Relaxed point defects in Cu2CdGeTeS3 (Cm)

Each is one defect in a periodic cell, named by the atoms that it adds and removes. Nearby atoms may have rearranged, and its site needn't be the most stable one. Unless it was free, the lattice is the bulk crystal's, which may come from another functional.

P in place of one S atom (Cd6Cu12Ge6PS17Te6, charge +1), loosely relaxed in r2SCAN:
48
Lattice="3.8807 -7.9938 -5.4292 4.1509 -7.9938 5.4243 -8.0316 -7.9938 0.0049" pbc="T T T"
S 1.832 -9.71 -4.279
P -2.852 -14.232 -3.783
Cd -1.311 -16.168 -3.387
Cd 1.973 -11.907 -2.954
Ge 1.752 -7.841 -2.979
Ge -2.358 -12.123 -2.777
Te -3.937 -15.519 -1.808
S 4.056 -11.946 -1.471
S 0.175 -16.047 -1.375
S 0.116 -8.016 -1.43
Te -0.198 -20.005 -1.273
Te 3.878 -15.989 -1.254
Te -0.263 -12.033 -1.31
S -4.017 -11.807 -1.291
Te -4.282 -7.947 -1.274
Te -0.213 -3.991 -1.312
Cu -3.426 -5.788 -0.346
Cu 3.822 -13.712 -0.065
Cu -0.204 -22.207 -0.008
Cu -0.044 -14.215 -0.012
Cu -4.062 -13.69 0.006
Cu 0 -9.817 -0.04
Cu 0.069 -6.209 -0.048
Cu -0.07 -1.796 0.024
Cu 4.001 -18.205 0.064
Cu 0.051 -17.815 0.081
Cu 4.125 -10.414 0.165
Cu -4.029 -10.051 0.203
S 2.034 -10.213 1.029
S -2.009 -17.702 1.109
S -2.051 -14.145 1.108
S 5.801 -14.046 1.067
S -6.123 -10.341 1.119
S 2.014 -5.909 1.132
S 1.996 -18.342 1.178
S 1.913 -13.854 1.172
S -1.974 -9.751 1.162
S -1.868 -6.16 1.198
Cd -1.831 -19.896 2.497
Cd 2.155 -16.095 2.503
Ge -2.147 -15.908 2.539
Cd -1.852 -11.987 2.476
Ge 1.961 -11.994 2.481
Cd 2.165 -8.089 2.462
Ge 1.948 -4.102 2.537
Ge -1.96 -7.98 2.598
S -3.861 -16.024 4.013
S 0.231 -11.925 3.963

P in place of one S atom (Cd6Cu12Ge6PS17Te6, atomic moments summing to 0.7 μB), loosely relaxed in r2SCAN:
48
Lattice="3.8807 -7.9938 -5.4292 4.1509 -7.9938 5.4243 -8.0316 -7.9938 0.0049" pbc="T T T"
S -2.162 -13.782 -4.333
S 1.866 -9.797 -4.311
Cd 2.046 -12.008 -2.993
Cd -1.933 -15.977 -2.945
Ge -2.205 -12.007 -2.912
Ge 1.802 -7.994 -2.912
S 4.087 -12.009 -1.458
S 0.057 -8.021 -1.453
P 0.016 -16.003 -1.392
S -3.93 -12.008 -1.441
Te -0.215 -19.945 -1.313
Te 3.823 -15.995 -1.339
Te -0.19 -12.046 -1.303
Te -4.223 -8.004 -1.305
Te 3.805 -8.001 -1.342
Te -0.214 -4.005 -1.312
Cu 0.007 -22.195 -0.027
Cu 4.039 -18.201 -0.034
Cu 0.018 -17.732 0.02
Cu 0.011 -14.258 0.028
Cu -3.996 -13.797 -0.014
Cu 4.023 -13.792 -0.022
Cu -3.98 -10.222 -0.001
Cu 4.042 -10.213 -0.035
Cu 0.015 -9.797 -0.016
Cu 0.036 -6.23 -0.023
Cu -3.998 -5.791 0.01
Cu 0.005 -1.787 -0.017
S 2.033 -18.195 1.122
S -2.034 -17.795 1.148
S -2.023 -14.179 1.144
S 6.025 -14.182 1.109
S 2.02 -13.784 1.125
S -6.025 -10.184 1.085
S 2.026 -10.2 1.089
S -1.993 -9.79 1.114
S -1.982 -6.202 1.1
S 2.02 -5.784 1.104
Cd 2.164 -7.992 2.432
Cd -1.847 -19.998 2.489
Ge -2.074 -15.985 2.539
Cd 2.151 -15.987 2.456
Cd -1.841 -11.957 2.47
Ge 1.946 -11.979 2.521
Ge 1.926 -3.97 2.494
Ge -2.121 -7.983 2.556
S -3.826 -15.994 3.98
S 0.211 -12.015 3.98

P in place of one S atom (Cd12Cu24Ge12PS35Te12, charge -1), relaxed in r2SCAN:
96
Lattice="-12.1825 0 -5.4194 -0.2702 7.9938 -10.8535 -0.2702 -7.9938 -10.8535" pbc="T T T"
Cd -10.468 0.001 -24.597
Ge -6.863 0.004 -24.512
P -8.554 0 -23.031
Te -4.743 0.001 -23.025
Cu -12.565 -2.203 -21.707
Cu -8.556 -1.805 -21.741
Cu -8.569 1.804 -21.739
Cu -12.582 2.201 -21.716
S -6.587 -2.235 -20.587
S -10.598 -1.812 -20.555
S -10.608 1.816 -20.559
S -6.599 2.235 -20.58
Cd -6.448 -0.001 -19.289
Cd -10.434 -3.999 -19.204
Ge -10.66 0.003 -19.171
Ge -2.64 0.009 -19.16
Cd -10.434 3.994 -19.201
S -8.37 -4.005 -17.7
S -12.397 0.001 -17.705
S -4.398 0.003 -17.726
S -8.369 4.005 -17.699
Te -4.615 -3.999 -17.563
Te -8.642 0.003 -17.577
Te -0.619 0.002 -17.61
Te -4.614 4.005 -17.563
Cu -8.405 -2.214 -16.27
Cu -12.43 -1.78 -16.272
Cu -4.419 -1.774 -16.282
Cu -12.42 1.784 -16.269
Cu -4.402 1.778 -16.273
Cu -8.416 2.214 -16.275
Cu -12.435 -6.214 -16.25
Cu -8.407 -5.778 -16.246
Cu -8.403 5.784 -16.249
Cu -12.439 6.225 -16.249
S -10.445 -2.189 -15.151
S -2.423 -2.194 -15.167
S -10.456 5.784 -15.15
S -6.412 -6.219 -15.15
S -10.457 -5.779 -15.144
S -6.435 -1.8 -15.131
S -6.434 1.801 -15.141
S -10.444 2.193 -15.14
S -2.42 2.196 -15.15
S -6.415 6.222 -15.141
Cd -6.305 -4.04 -13.809
Cd -10.296 -0.003 -13.799
Cd -2.267 -0.006 -13.808
Cd -6.305 4.032 -13.812
Ge -10.514 -3.992 -13.743
Ge -2.496 -3.984 -13.743
Ge -6.501 0.004 -13.737
Ge -10.518 4.003 -13.742
Ge -2.494 3.993 -13.737
S -12.254 -3.991 -12.28
S -4.238 -3.99 -12.289
S -8.239 -0.003 -12.279
S -12.256 3.991 -12.278
S -4.239 3.996 -12.286
Te -0.49 -3.997 -12.138
Te -8.516 -3.949 -12.137
Te -4.489 0.004 -12.139
Te -8.514 3.957 -12.141
Te -0.487 4.008 -12.133
Cu -4.31 -5.788 -10.864
Cu -4.279 5.793 -10.851
Cu -12.278 -2.215 -10.834
Cu -4.25 -2.214 -10.843
Cu -8.277 -1.763 -10.824
Cu -8.269 1.765 -10.83
Cu -12.283 2.222 -10.83
Cu -4.266 2.217 -10.848
S -2.305 -6.194 -9.73
S -6.285 -2.188 -9.715
S -10.304 -1.792 -9.698
S -2.273 -1.793 -9.715
S -10.3 1.794 -9.706
S -2.276 1.795 -9.727
S -6.289 2.189 -9.707
S -2.293 6.201 -9.712
Cd -2.125 -4.006 -8.377
Cd -6.151 -0.004 -8.355
Cd -2.124 3.997 -8.378
Ge -6.357 -3.985 -8.301
Ge -10.375 0.005 -8.287
Ge -2.339 0.005 -8.309
Ge -6.356 3.991 -8.301
S -4.08 -0.001 -6.854
S -12.121 0.002 -6.839
Te -8.364 0.005 -6.695
Te -0.331 0.007 -6.707
Cu -4.121 -1.771 -5.406
Cu -4.115 1.773 -5.411
S -2.131 -2.207 -4.298
S -2.132 2.207 -4.291
Cd -1.99 -0.004 -2.948

Li in place of one Cd atom (Cd5Cu12Ge6LiS18Te6, charge +1), loosely relaxed in r2SCAN:
48
Lattice="3.8807 -7.9938 -5.4292 4.1509 -7.9938 5.4243 -8.0316 -7.9938 0.0049" pbc="T T T"
S 1.822 -9.741 -4.354
S -1.401 -14.107 -3.663
Li -2.237 -16.411 -3.233
Cd 2.073 -11.904 -2.989
Ge 1.825 -7.971 -2.89
Ge -2.015 -12.003 -2.614
S -0.403 -15.229 -2.096
S 0.075 -7.985 -1.462
Te 3.898 -8.005 -1.458
S -3.884 -12.06 -1.376
S 4.088 -12.031 -1.432
Te -0.169 -4.007 -1.377
Te -0.176 -19.993 -1.295
Te 3.544 -16.017 -1.252
Te -4.267 -8.003 -1.277
Te -0.032 -11.719 -1.122
Cu -0.617 -22.312 -0.433
Cu -0.063 -14.028 -0.088
Cu 3.962 -10.175 -0.083
Cu 0.203 -6.19 -0.103
Cu 4.019 -18.237 -0.007
Cu -4.017 -13.88 -0.001
Cu 3.943 -13.802 -0.007
Cu -4 -10.231 0.01
Cu -3.851 -5.766 0.03
Cu -0.016 -1.883 0.062
Cu 0.02 -9.552 0.204
Cu -0.049 -18.269 0.58
S -6.041 -10.4 1.043
S -1.798 -6.053 0.989
S -2.096 -17.713 1.11
S -2.024 -14.13 1.118
S 1.919 -13.864 1.113
S -2.072 -9.685 1.145
S 2.068 -18.367 1.228
S 5.903 -14.134 1.152
S 2.03 -10.194 1.174
S 2.061 -5.937 1.186
Ge -2.171 -7.772 2.374
Cd -1.759 -19.92 2.465
Cd 2.138 -16.022 2.51
Ge -2.106 -15.92 2.529
Ge 1.937 -12.045 2.518
Cd -1.837 -11.932 2.458
Ge 1.931 -4.086 2.514
Cd 2.025 -8.062 2.601
S -3.845 -16.128 4
S 0.195 -12.022 3.998

Li in place of one Cd atom (Cd11Cu24Ge12LiS36Te12, charge -1), relaxed in r2SCAN:
96
Lattice="-12.1825 0 -5.4194 -0.2702 7.9938 -10.8535 -0.2702 -7.9938 -10.8535" pbc="T T T"
Li -10.459 -0.007 -24.797
S -8.609 -0.002 -23.202
Te -4.78 0.003 -23.007
Cu -12.584 -2.142 -21.756
Cu -8.579 -1.753 -21.742
Cu -8.568 1.753 -21.743
S -6.592 -2.206 -20.6
S -10.596 -1.793 -20.582
S -10.595 1.792 -20.593
S -6.591 2.203 -20.588
Cd -6.391 -0.005 -19.253
Cd -10.431 -3.99 -19.231
Ge -10.653 0.004 -19.176
Cd -10.431 3.98 -19.233
Ge -2.573 0.004 -19.144
S -8.382 -4.011 -17.704
S -12.394 -0.004 -17.715
S -4.346 -0.003 -17.717
Te -0.47 0.004 -17.732
S -8.382 4.005 -17.706
Te -4.63 -4 -17.587
Te -8.633 0.004 -17.596
Te -4.631 4.009 -17.586
Cu -8.432 -2.209 -16.285
Cu -4.42 -1.788 -16.285
Cu -12.447 1.791 -16.286
Cu -4.413 1.789 -16.291
Cu -0.409 2.143 -16.335
Cu -8.439 2.21 -16.284
Cu -12.423 -6.216 -16.237
Cu -8.466 -5.778 -16.233
Cu -8.459 5.78 -16.242
Cu -12.436 6.215 -16.236
S -10.46 -2.192 -15.157
S -2.418 -2.196 -15.184
S -6.443 1.798 -15.159
S -2.42 2.196 -15.177
S -6.451 -6.208 -15.146
S -10.467 -5.805 -15.097
S -6.445 -1.797 -15.149
S -10.461 2.191 -15.149
S -10.466 5.805 -15.111
S -6.453 6.209 -15.137
Ge -10.525 -4.009 -13.761
Cd -6.29 -4.011 -13.807
Ge -2.489 -3.979 -13.751
Cd -10.291 -0.004 -13.805
Cd -2.25 -0.003 -13.84
Ge -10.521 4.016 -13.764
Cd -6.293 4.003 -13.809
Ge -2.489 3.986 -13.752
Ge -6.505 0.004 -13.747
S -12.254 -4.004 -12.28
S -4.231 -3.998 -12.29
S -8.238 -0.001 -12.28
S -12.251 4 -12.282
S -4.232 3.991 -12.293
Te -8.519 -4 -12.153
Te -4.481 0.003 -12.17
Te -8.519 4.005 -12.155
Te -0.478 4.013 -12.151
Te -0.479 -4.008 -12.15
Cu -12.307 -2.214 -10.851
Cu -4.279 -2.207 -10.859
Cu -8.305 -1.794 -10.852
Cu -0.272 -1.793 -10.862
Cu -8.298 1.795 -10.856
Cu -12.314 2.216 -10.851
Cu -4.288 2.207 -10.856
Cu -4.282 5.784 -10.855
Cu -4.288 -5.785 -10.849
S -2.296 -6.202 -9.726
S -6.308 -2.198 -9.732
S -10.325 -1.795 -9.712
S -2.296 -1.796 -9.723
S -10.324 1.796 -9.724
S -2.294 1.796 -9.735
S -6.31 2.199 -9.721
S -2.3 6.202 -9.717
Cd -2.116 -4.013 -8.382
Cd -6.152 -0.004 -8.373
Cd -2.118 4.004 -8.383
Ge -6.378 -3.997 -8.32
Ge -10.389 0.004 -8.301
Ge -2.358 0.004 -8.319
Ge -6.379 4.004 -8.32
S -4.096 -0.002 -6.854
S -12.131 -0.002 -6.843
Te -8.374 0.005 -6.708
Te -0.341 0.003 -6.726
Cu -4.158 -1.782 -5.41
Cu -4.15 1.785 -5.413
S -2.156 -2.205 -4.305
S -2.157 2.206 -4.296
Ge -6.289 0.003 -2.851
Cd -2.006 -0.003 -2.947

Co in place of one Ge atom (Cd6CoCu12Ge5S18Te6, charge -1, atomic moments summing to 1.9 μB), loosely relaxed in r2SCAN:
48
Lattice="3.8807 -7.9938 -5.4292 4.1509 -7.9938 5.4243 -8.0316 -7.9938 0.0049" pbc="T T T"
S -2.129 -13.809 -4.29
S 1.867 -9.795 -4.298
Cd 2.025 -12.066 -3.034
Cd -1.867 -15.98 -2.858
Ge -2.194 -11.997 -2.895
Ge 1.772 -7.988 -2.906
S 0.132 -15.99 -1.388
Te 3.676 -15.977 -1.369
S -3.953 -12.022 -1.446
S 4.063 -12.007 -1.449
S 0.046 -8.013 -1.43
Te -0.19 -19.972 -1.29
Te -0.157 -12.026 -1.327
Te -4.228 -8.011 -1.286
Te 3.833 -8.003 -1.344
Te -0.168 -3.995 -1.323
Cu 4.064 -18.119 -0.059
Cu 0.034 -22.186 0.016
Cu 0.025 -17.746 0.023
Cu -0.002 -14.233 0.024
Cu -4.026 -13.801 0.005
Cu 4.018 -13.827 -0.028
Cu -3.96 -10.245 0.02
Cu 4.005 -10.217 -0.01
Cu -0.036 -9.82 -0.004
Cu -0.027 -6.217 0.014
Cu -3.969 -5.774 0.006
Cu 0.029 -1.802 0.04
S 2.03 -18.197 1.117
S -2.033 -17.768 1.118
S -2.029 -14.181 1.148
S 6.012 -14.182 1.093
S 1.996 -13.765 1.139
S 1.997 -10.174 1.118
S -2.007 -9.819 1.13
S -2.02 -6.206 1.121
S 1.989 -5.803 1.131
S -5.998 -10.181 1.152
Cd -1.845 -19.967 2.447
Cd -1.856 -11.935 2.44
Ge -2.095 -15.984 2.544
Cd 2.144 -15.986 2.472
Ge 1.936 -11.961 2.542
Co -2.169 -8.013 2.456
Ge 1.94 -4.002 2.539
Cd 2.084 -7.991 2.56
S -3.826 -16.003 4.019
S 0.192 -11.983 3.998

Co in place of one Ge atom (Cd6CoCu12Ge5S18Te6, charge +1, atomic moments summing to 1.9 μB), loosely relaxed in r2SCAN:
48
Lattice="3.8807 -7.9938 -5.4292 4.1509 -7.9938 5.4243 -8.0316 -7.9938 0.0049" pbc="T T T"
S -2.118 -13.786 -4.277
S 1.86 -9.782 -4.323
Cd 2.02 -12.032 -3.025
Cd -1.898 -15.989 -2.896
Ge -2.22 -11.979 -2.885
Ge 1.794 -7.984 -2.91
S 0.17 -15.999 -1.47
Te 3.683 -15.981 -1.37
S -3.975 -12.019 -1.433
S 4.052 -12.022 -1.446
S 0.07 -8.027 -1.425
Te -0.189 -19.935 -1.283
Te -0.169 -12.064 -1.304
Te -4.222 -7.999 -1.253
Te 3.845 -8.013 -1.334
Te -0.176 -3.987 -1.307
Cu 0.053 -22.162 0.018
Cu 4.058 -18.143 -0.05
Cu -0.001 -17.684 0.006
Cu -0.009 -14.308 0.012
Cu -4.041 -13.809 -0.004
Cu 4.032 -13.819 -0.021
Cu -3.948 -10.255 0.019
Cu 3.999 -10.233 -0.007
Cu -0.035 -9.848 -0.016
Cu -0.047 -6.212 -0.006
Cu -3.96 -5.748 0.01
Cu 0.039 -1.779 0.038
S 2.019 -18.174 1.135
S -2.032 -17.765 1.131
S -2.029 -14.199 1.141
S 6.022 -14.181 1.091
S 1.994 -13.785 1.138
S -5.998 -10.191 1.144
S 1.995 -10.188 1.128
S -1.999 -9.8 1.123
S -2.011 -6.22 1.14
S 1.984 -5.806 1.138
Cd -1.881 -11.954 2.429
Co -2.118 -8.009 2.44
Cd -1.864 -19.974 2.455
Cd 2.151 -15.979 2.507
Ge 1.934 -11.978 2.538
Cd 2.102 -7.989 2.549
Ge 1.932 -4.004 2.537
Ge -2.088 -15.982 2.562
S -3.825 -15.981 4.027
S 0.173 -11.979 3.987

Co in place of one Ge atom (Cd6CoCu12Ge5S18Te6, charge -3, atomic moments summing to 2 μB), loosely relaxed in r2SCAN:
48
Lattice="3.8807 -7.9938 -5.4292 4.1509 -7.9938 5.4243 -8.0316 -7.9938 0.0049" pbc="T T T"
S -2.128 -13.813 -4.291
S 1.893 -9.973 -4.338
Cd 2.049 -12.11 -3.025
Ge 1.717 -7.995 -2.991
Ge -2.189 -11.997 -2.894
Cd -1.919 -15.984 -2.819
S 0.085 -15.982 -1.361
S -3.95 -12.025 -1.446
S 4.074 -11.996 -1.438
Te -0.158 -19.959 -1.326
Te 3.709 -15.994 -1.342
Te -0.155 -11.995 -1.319
Te -4.214 -8.012 -1.312
S 0.012 -8.011 -1.331
Te 3.785 -7.993 -1.342
Te -0.143 -4.035 -1.347
Cu 4.058 -18.17 -0.057
Cu 0.046 -22.177 -0.019
Cu 0.022 -17.764 0.031
Cu -0.019 -14.192 0.02
Cu -4.038 -13.805 0.006
Cu 4.017 -13.825 -0.03
Cu -3.974 -10.247 0
Cu 4.003 -10.192 -0.025
Cu -3.987 -5.778 -0.014
Cu 0.028 -1.845 0.01
Cu -0.041 -9.808 0.067
Cu -0.036 -6.212 0.069
S 2.04 -18.187 1.119
S -2.033 -17.753 1.124
S 6.055 -14.021 1.05
S 2.002 -13.783 1.126
S -6 -10.176 1.144
S 2.01 -10.185 1.132
S -2.057 -9.801 1.122
S -2.062 -6.214 1.12
S -2.034 -14.154 1.155
S 1.993 -5.795 1.151
Cd -1.821 -19.94 2.425
Cd -1.834 -11.899 2.398
Ge -2.08 -15.966 2.536
Cd 2.209 -15.981 2.499
Ge 1.949 -11.987 2.538
Co -2.185 -8.01 2.496
Ge 1.941 -3.982 2.547
Cd 2.106 -7.991 2.59
S -3.799 -16.018 4.031
S 0.184 -12.008 3.963

Co in place of one Ge atom (Cd6CoCu12Ge5S18Te6, charge -2, atomic moments summing to 2.7 μB), loosely relaxed in r2SCAN:
48
Lattice="3.8807 -7.9938 -5.4292 4.1509 -7.9938 5.4243 -8.0316 -7.9938 0.0049" pbc="T T T"
S -2.13 -13.811 -4.301
S 1.881 -9.817 -4.265
Cd 2.036 -12.09 -3.005
Cd -1.871 -15.984 -2.864
Ge -2.194 -12.002 -2.902
Ge 1.784 -7.996 -2.899
S -3.959 -12.032 -1.46
S 0.105 -15.985 -1.385
S 4.076 -12.012 -1.428
S 0.047 -8.003 -1.434
Te -0.19 -19.991 -1.298
Te 3.708 -15.987 -1.348
Te -0.167 -12.002 -1.32
Te -4.201 -8.009 -1.302
Te 3.827 -7.999 -1.335
Te -0.186 -3.995 -1.323
Cu 0.03 -22.201 0.014
Cu 4.066 -18.141 -0.034
Cu 0.021 -17.762 0.007
Cu -0.017 -14.209 0.014
Cu -4.03 -13.795 0.014
Cu 4.019 -13.837 -0.016
Cu -3.974 -10.253 -0.007
Cu 4.009 -10.212 -0.005
Cu -0.045 -9.786 0.013
Cu -0.026 -6.218 0.023
Cu -3.974 -5.762 -0.011
Cu 0.018 -1.806 0.042
S 2.03 -18.201 1.105
S -2.028 -17.774 1.123
S 6.033 -14.183 1.125
S 1.995 -13.764 1.121
S -6.003 -10.188 1.144
S 1.996 -10.17 1.117
S -2.044 -9.811 1.103
S -2.033 -6.187 1.105
S 1.988 -5.804 1.136
S -2.033 -14.173 1.156
Cd 2.162 -15.984 2.44
Cd -1.858 -11.903 2.424
Cd -1.856 -19.972 2.452
Ge -2.075 -15.983 2.542
Ge 1.926 -11.966 2.53
Co -2.149 -8.002 2.469
Ge 1.936 -3.998 2.54
Cd 2.099 -7.992 2.584
S -3.803 -16.013 4.019
S 0.183 -11.976 3.981

Co in place of one Ge atom (Cd6CoCu12Ge5S18Te6, atomic moments summing to 1 μB), loosely relaxed in r2SCAN:
48
Lattice="3.8807 -7.9938 -5.4292 4.1509 -7.9938 5.4243 -8.0316 -7.9938 0.0049" pbc="T T T"
S -2.116 -13.798 -4.274
S 1.853 -9.799 -4.308
Cd 2.028 -12.059 -3.021
Cd -1.889 -15.994 -2.874
Ge -2.208 -11.987 -2.884
Ge 1.778 -7.992 -2.905
S 0.144 -15.992 -1.42
Te 3.67 -15.985 -1.37
S -3.967 -12.021 -1.438
S 4.06 -12.017 -1.442
S 0.052 -8.026 -1.422
Te -0.187 -19.956 -1.283
Te -0.158 -12.053 -1.307
Te -4.237 -8.01 -1.267
Te 3.839 -8.01 -1.332
Te -0.174 -3.997 -1.314
Cu 4.056 -18.133 -0.058
Cu 0.05 -22.179 0.026
Cu 0.009 -17.715 0.021
Cu -0.001 -14.268 0.027
Cu -4.032 -13.806 0
Cu 4.028 -13.837 -0.03
Cu -3.957 -10.252 0.018
Cu 3.999 -10.227 -0.007
Cu -0.039 -9.843 -0.003
Cu -0.035 -6.214 0.004
Cu -3.946 -5.781 0.017
Cu 0.022 -1.798 0.045
S 2.025 -18.188 1.125
S -2.038 -17.766 1.123
S -2.031 -14.189 1.149
S 6.017 -14.19 1.095
S 2.003 -13.779 1.138
S 1.995 -10.185 1.128
S -2.012 -9.806 1.124
S -2.004 -6.227 1.142
S 1.99 -5.802 1.133
S -6.003 -10.19 1.151
Cd -1.853 -19.974 2.448
Cd -1.868 -11.938 2.445
Cd 2.143 -15.985 2.493
Ge 1.936 -11.976 2.543
Co -2.159 -8.017 2.455
Ge 1.938 -4.006 2.543
Ge -2.105 -15.984 2.554
Cd 2.088 -7.985 2.553
S -3.834 -15.996 4.029
S 0.188 -11.995 4.003

As in place of one S atom (AsCd6Cu12Ge6S17Te6, charge -1), loosely relaxed in r2SCAN:
48
Lattice="3.8807 -7.9938 -5.4292 4.1509 -7.9938 5.4243 -8.0316 -7.9938 0.0049" pbc="T T T"
S -2.161 -13.779 -4.336
S 1.853 -9.798 -4.292
Cd 2.021 -12.034 -2.98
Cd -1.927 -15.979 -2.948
Ge -2.18 -12.006 -2.902
Ge 1.777 -7.987 -2.9
S 4.083 -12.005 -1.464
S 0.027 -7.986 -1.465
S -3.925 -12.004 -1.445
Te -0.244 -20.066 -1.299
As -0.013 -15.996 -1.272
Te 3.823 -15.994 -1.344
Te -0.193 -11.931 -1.293
Te -4.233 -8.007 -1.317
Te 3.795 -7.999 -1.348
Te -0.207 -3.992 -1.302
Cu 0.006 -22.274 0.012
Cu 4.03 -18.196 -0.019
Cu 0.017 -17.92 0.047
Cu -4.006 -13.792 -0.013
Cu 4.013 -13.79 -0.021
Cu -3.977 -10.216 0.011
Cu 4.037 -10.207 -0.038
Cu 0.009 -9.72 0.018
Cu 0.03 -6.22 -0.011
Cu -3.997 -5.792 0.003
Cu -0.01 -1.792 0.023
Cu 0.003 -14.077 0.062
S 2.019 -18.21 1.119
S -2.036 -17.809 1.139
S 6.018 -14.184 1.115
S 2.009 -13.752 1.129
S -6.025 -10.202 1.093
S 2.022 -10.177 1.094
S -1.997 -9.778 1.124
S -1.986 -6.206 1.093
S 2.006 -5.798 1.099
S -2.039 -14.149 1.156
Cd 2.126 -15.984 2.417
Cd -1.844 -19.991 2.491
Ge -2.085 -15.984 2.518
Ge 1.952 -11.961 2.526
Cd -1.868 -11.931 2.493
Cd 2.166 -7.983 2.457
Ge 1.935 -3.986 2.5
Ge -2.171 -7.979 2.582
S -3.818 -16.037 3.983
S 0.21 -12.003 3.982

As in place of one S atom (AsCd6Cu12Ge6S17Te6, charge +1), loosely relaxed in r2SCAN:
48
Lattice="3.8807 -7.9938 -5.4292 4.1509 -7.9938 5.4243 -8.0316 -7.9938 0.0049" pbc="T T T"
S -2.065 -13.448 -4.476
S 1.678 -9.855 -4.224
Cd -2.451 -15.439 -3.105
Cd 2.131 -12.111 -3.006
Ge -2.19 -11.801 -2.903
Ge 1.7 -8.022 -2.865
As -0.419 -16.607 -1.937
Te 3.634 -15.949 -1.359
Te -0.136 -12.097 -1.369
S -3.915 -12.012 -1.428
S 4.14 -12.005 -1.448
S 0.018 -7.991 -1.377
Te 3.686 -8.04 -1.272
Te -0.089 -20.216 -1.178
Te -4.322 -8.021 -1.214
Te -0.165 -3.957 -1.21
Cu -0.683 -1.665 -0.354
Cu 3.919 -18.134 -0.065
Cu 0.168 -9.868 -0.11
Cu -3.879 -5.752 -0.074
Cu -0.022 -17.944 -0.033
Cu -3.986 -13.802 -0.019
Cu 4.059 -13.783 -0.017
Cu -3.841 -10.277 0.026
Cu 4.081 -10.261 -0.002
Cu 0.099 -6.206 0.056
Cu 0.073 -22.376 0.186
Cu 0.003 -13.845 0.466
S -1.805 -9.93 1.005
S -1.968 -6.274 1.047
S 1.958 -17.985 1.129
S -2.016 -17.877 1.149
S -2.039 -14.284 1.118
S 6.017 -14.241 1.139
S 2.086 -10.143 1.124
S 2.061 -5.649 1.11
S 2.091 -13.712 1.197
S -5.365 -9.943 1.684
Ge -2.188 -8.15 2.359
Cd 2.015 -7.903 2.419
Cd -1.84 -20.039 2.512
Ge -2.106 -16.082 2.541
Cd -1.843 -12.043 2.458
Cd 2.075 -15.882 2.59
Ge 1.995 -11.885 2.574
Ge -5.925 -11.983 2.683
S -3.91 -15.933 3.927
S 0.227 -11.948 3.972

As in place of one S atom (AsCd6Cu12Ge6S17Te6, atomic moments summing to 0.8 μB), loosely relaxed in r2SCAN:
48
Lattice="3.8807 -7.9938 -5.4292 4.1509 -7.9938 5.4243 -8.0316 -7.9938 0.0049" pbc="T T T"
As -2.139 -13.818 -4.433
S 1.862 -9.805 -4.288
Cd -2.031 -15.942 -2.963
Ge -2.289 -11.974 -2.921
Cd 1.984 -11.991 -2.915
Ge 1.795 -8.014 -2.873
S 0.047 -16.024 -1.43
S -3.974 -11.953 -1.379
S 4.068 -12.02 -1.431
S 0.052 -8.014 -1.425
Te -0.209 -20.024 -1.28
Te 3.809 -15.995 -1.305
Te -0.271 -11.986 -1.299
Te -4.224 -7.998 -1.313
Te 3.784 -8.001 -1.268
Te -0.232 -4.022 -1.306
Cu -0.087 -22.288 -0.051
Cu 4.023 -18.203 0.013
Cu 0.029 -17.802 0.003
Cu 0.014 -14.213 -0.033
Cu -3.992 -13.765 0
Cu 4.015 -13.794 0.012
Cu -4.019 -10.174 0.05
Cu 4.056 -10.229 -0.014
Cu -0.012 -9.787 0.022
Cu 0.033 -6.234 0.014
Cu -3.914 -5.752 -0.014
Cu 0 -1.83 0.03
S 2.014 -18.115 1.141
S -2.005 -17.802 1.121
S -2.004 -14.189 1.115
S 5.997 -14.198 1.146
S 1.983 -13.775 1.112
S 2.02 -10.178 1.079
S -1.975 -6.187 1.133
S 2.014 -5.79 1.123
S -6.038 -10.195 1.163
S -2.026 -9.791 1.159
Cd 2.138 -7.995 2.435
Cd -1.841 -19.98 2.512
Ge -2.075 -15.993 2.519
Cd 2.158 -15.948 2.474
Cd -1.855 -12.001 2.489
Ge 1.933 -11.959 2.502
Ge 1.916 -4.002 2.533
Ge -2.093 -7.986 2.553
S -3.832 -16.079 3.968
S 0.221 -11.983 3.981

Na in place of one Cd atom (Cd5Cu12Ge6NaS18Te6, charge -1), loosely relaxed in r2SCAN:
48
Lattice="3.8807 -7.9938 -5.4292 4.1509 -7.9938 5.4243 -8.0316 -7.9938 0.0049" pbc="T T T"
S -2.202 -13.612 -4.376
S 1.826 -9.79 -4.263
Na -1.771 -15.985 -3.338
Cd 2.011 -11.987 -2.927
Ge -2.237 -11.93 -2.923
Ge 1.832 -7.988 -2.836
Te 3.951 -8.01 -1.458
S 0.056 -16.001 -1.413
S -3.941 -11.999 -1.421
S 4.078 -12.029 -1.445
S 0.061 -8.007 -1.408
Te -0.261 -19.996 -1.313
Te 3.857 -15.989 -1.314
Te -0.238 -11.988 -1.303
Te -0.241 -4.002 -1.294
Te -4.25 -7.993 -1.238
Cu -4.013 -13.854 -0.052
Cu 4.049 -10.172 -0.065
Cu -0.036 -22.205 0.013
Cu 4.003 -18.196 0.005
Cu 0.002 -17.776 0.007
Cu -0.002 -14.215 -0.008
Cu 4.009 -13.791 0.022
Cu -0.009 -9.789 0.029
Cu 0.009 -6.218 0.024
Cu -0.051 -1.793 0.034
Cu -3.999 -10.231 0.056
Cu -4.014 -5.756 0.06
S -6.081 -10.358 1.04
S 1.994 -18.086 1.146
S -2.022 -17.791 1.146
S -2.017 -14.194 1.131
S 1.972 -13.787 1.122
S 2.028 -10.209 1.082
S 2.018 -5.89 1.114
S 5.996 -14.185 1.158
S -2.023 -9.787 1.178
S -2.015 -6.2 1.157
Cd -1.854 -19.981 2.513
Ge -2.088 -15.986 2.549
Cd 2.149 -15.933 2.524
Cd -1.884 -12.003 2.504
Ge 1.926 -11.985 2.517
Cd 2.192 -8.049 2.452
Ge 1.913 -4.052 2.479
Ge -2.094 -7.987 2.61
S -3.821 -16.011 4.028
S 0.196 -11.995 3.992
